Relaxed point defects in Y2Hf2N3 (C2/m)

Each is one defect in a periodic cell, named by the atoms that it adds and removes. Nearby atoms may have rearranged, and its site needn't be the most stable one. Unless it was free, the lattice is the bulk crystal's, which may come from another functional.

O in place of one N atom (Hf18N26OY18), relaxed in r2SCAN:
63
Lattice="0 -10.1087 0 -7.3161 5.0543 5.4865 -9.8973 0 -5.4791" pbc="T T T"
N -7.472 -8.43 -4.048
N -7.47 -5.054 -4.041
N -7.472 -1.678 -4.048
Hf -8.838 -6.744 -3.566
Hf -8.838 -3.365 -3.566
Hf -8.821 0 -3.525
Hf -6.793 -8.416 -1.906
Hf -12.535 -6.736 -1.908
Hf -6.801 -5.054 -1.907
Hf -12.535 -3.372 -1.908
Hf -6.793 -1.693 -1.906
Hf -12.54 0 -1.905
N -8.172 0 -1.451
N -8.169 -6.737 -1.431
N -13.917 -5.054 -1.428
N -8.169 -3.372 -1.431
N -13.92 -1.687 -1.427
N -13.92 1.687 -1.427
Y -4.136 -6.739 -0.829
Y -9.879 -5.054 -0.824
Y -15.596 -3.359 -0.838
Y -4.136 -3.37 -0.829
Y -9.883 -1.688 -0.832
Y -15.615 0 -0.825
Y -4.138 0 -0.83
Y -9.883 1.688 -0.832
Y -15.596 3.359 -0.838
N -5.737 -8.422 0.002
N 0 -6.76 0
N -5.737 -5.054 0.003
N -11.476 -3.368 0.006
N 0 -3.349 0
N -5.737 -1.686 0.002
N -11.477 0 0.005
O 0 0 0
N -11.476 3.368 0.006
Y -1.617 -8.413 0.845
Y -7.33 -6.742 0.84
Y -13.075 -5.054 0.837
Y -1.598 -5.054 0.833
Y -7.33 -3.366 0.84
Y -13.077 -1.685 0.837
Y -1.617 -1.696 0.845
Y -7.335 0 0.832
Y -13.077 1.685 0.837
N -3.294 -6.741 1.435
N -3.294 -3.368 1.435
N -9.044 -1.682 1.439
N -3.296 0 1.435
N -9.044 1.682 1.439
N -9.042 -5.054 1.458
Hf -4.674 -5.054 1.913
Hf -10.421 -3.361 1.913
Hf -4.678 -1.682 1.915
Hf -10.412 0 1.914
Hf -4.678 1.682 1.915
Hf -10.421 3.361 1.913
Hf -8.393 -5.054 3.532
Hf -8.375 -1.689 3.574
Hf -8.375 1.689 3.574
N -9.744 0 4.049
N -9.741 -3.376 4.055
N -9.741 3.376 4.055

One Hf vacancy (Hf17N27Y18), relaxed in r2SCAN:
62
Lattice="0 -10.1087 0 -7.3161 5.0543 5.4865 -9.8973 0 -5.4791" pbc="T T T"
N -9.886 -6.769 -5.461
N -9.886 -3.34 -5.461
N -7.406 -8.232 -4.012
N -7.442 -5.054 -4.026
N -7.406 -1.877 -4.012
Hf -8.773 -6.7 -3.591
Hf -8.773 -3.408 -3.591
Hf -6.85 -8.477 -1.924
Hf -12.537 -6.75 -1.898
Hf -6.797 -5.054 -1.855
Hf -12.537 -3.358 -1.898
Hf -6.85 -1.632 -1.924
Hf -12.582 0 -1.891
N -8.155 -6.76 -1.458
N -8.155 -3.349 -1.458
N -13.932 -5.054 -1.392
N -13.917 -1.699 -1.426
N -13.917 1.699 -1.426
N -8.093 0 -1.325
Y -4.148 -6.747 -0.818
Y -9.9 -5.054 -0.831
Y -4.148 -3.362 -0.818
Y -9.866 -1.653 -0.809
Y -15.639 0 -0.847
Y -4.16 0 -0.828
Y -9.866 1.653 -0.809
Y -15.627 -3.406 -0.739
Y -15.627 3.406 -0.739
N -5.734 -5.054 0.02
N -11.48 -3.371 0.011
N -5.733 -1.687 0.009
N -11.463 0 -0.01
N -5.733 1.687 0.009
N -11.48 3.371 0.011
Y -1.552 -8.466 0.828
Y -7.337 -6.74 0.835
Y -1.584 -5.054 0.845
Y -7.337 -3.369 0.835
Y -13.022 -1.665 0.834
Y -1.552 -1.642 0.828
Y -13.022 1.665 0.834
Y -13.133 -5.054 0.863
Y -7.316 0 0.887
N -9.073 -5.054 1.395
N -9.046 -1.687 1.446
N -3.304 0 1.448
N -9.046 1.687 1.446
N -3.301 -6.75 1.453
N -3.301 -3.359 1.453
Hf -4.66 -5.054 1.926
Hf -10.414 -3.367 1.905
Hf -4.673 -1.697 1.913
Hf -10.406 0 1.931
Hf -4.673 1.697 1.913
Hf -10.414 3.367 1.905
Hf -8.406 -5.054 3.557
Hf -8.39 -1.671 3.586
Hf -8.39 1.671 3.586
N -9.747 -3.371 4.054
N -9.751 0 4.066
N -9.747 3.371 4.054
N -7.396 -5.054 5.324

One N vacancy (Hf18N26Y18), relaxed in r2SCAN:
62
Lattice="0 -10.1087 0 -7.3161 5.0543 5.4865 -9.8973 0 -5.4791" pbc="T T T"
N -9.874 0 -5.454
N -7.469 -8.41 -4.038
N -7.478 -5.054 -4.045
N -7.469 -1.699 -4.038
Hf -8.838 -6.742 -3.554
Hf -8.838 -3.367 -3.554
Hf -8.794 0 -3.604
Hf -6.738 -8.347 -1.934
Hf -12.55 -6.74 -1.907
Hf -6.806 -5.054 -1.903
Hf -12.55 -3.369 -1.907
Hf -6.738 -1.762 -1.934
Hf -12.532 0 -1.906
N -8.188 -6.714 -1.432
N -13.908 -5.054 -1.432
N -8.188 -3.395 -1.432
N -13.913 -1.68 -1.437
N -13.913 1.68 -1.437
Y -4.137 -6.734 -0.831
Y -9.883 -5.054 -0.821
Y -15.621 -3.367 -0.825
Y -4.137 -3.374 -0.831
Y -9.937 -1.739 -0.819
Y -15.62 0 -0.82
Y -4.157 0 -0.824
Y -9.937 1.739 -0.819
Y -15.621 3.367 -0.825
N -5.738 -8.415 -0.016
N 0 -6.739 0
N -5.736 -5.054 0.002
N -11.479 -3.37 0.008
N 0 -3.37 0
N -5.738 -1.694 -0.016
N -11.461 0 -0.006
N -11.479 3.37 0.008
Y -1.601 -8.422 0.834
Y -7.341 -6.744 0.832
Y -13.066 -5.054 0.838
Y -1.594 -5.054 0.829
Y -7.341 -3.365 0.832
Y -13.076 -1.678 0.837
Y -1.601 -1.687 0.834
Y -13.076 1.678 0.837
Y -7.287 0 0.863
N -3.311 -6.732 1.443
N -3.311 -3.376 1.443
N -9.049 -1.684 1.437
N -3.309 0 1.439
N -9.049 1.684 1.437
N -9.053 -5.054 1.455
Hf -4.677 -5.054 1.908
Hf -10.42 -3.375 1.93
Hf -4.676 -1.681 1.911
Hf -10.389 0 1.901
Hf -4.676 1.681 1.911
Hf -10.42 3.375 1.93
Hf -8.381 -5.054 3.581
Hf -8.374 -1.685 3.574
Hf -8.374 1.685 3.574
N -9.739 0 4.044
N -9.739 -3.372 4.053
N -9.739 3.372 4.053
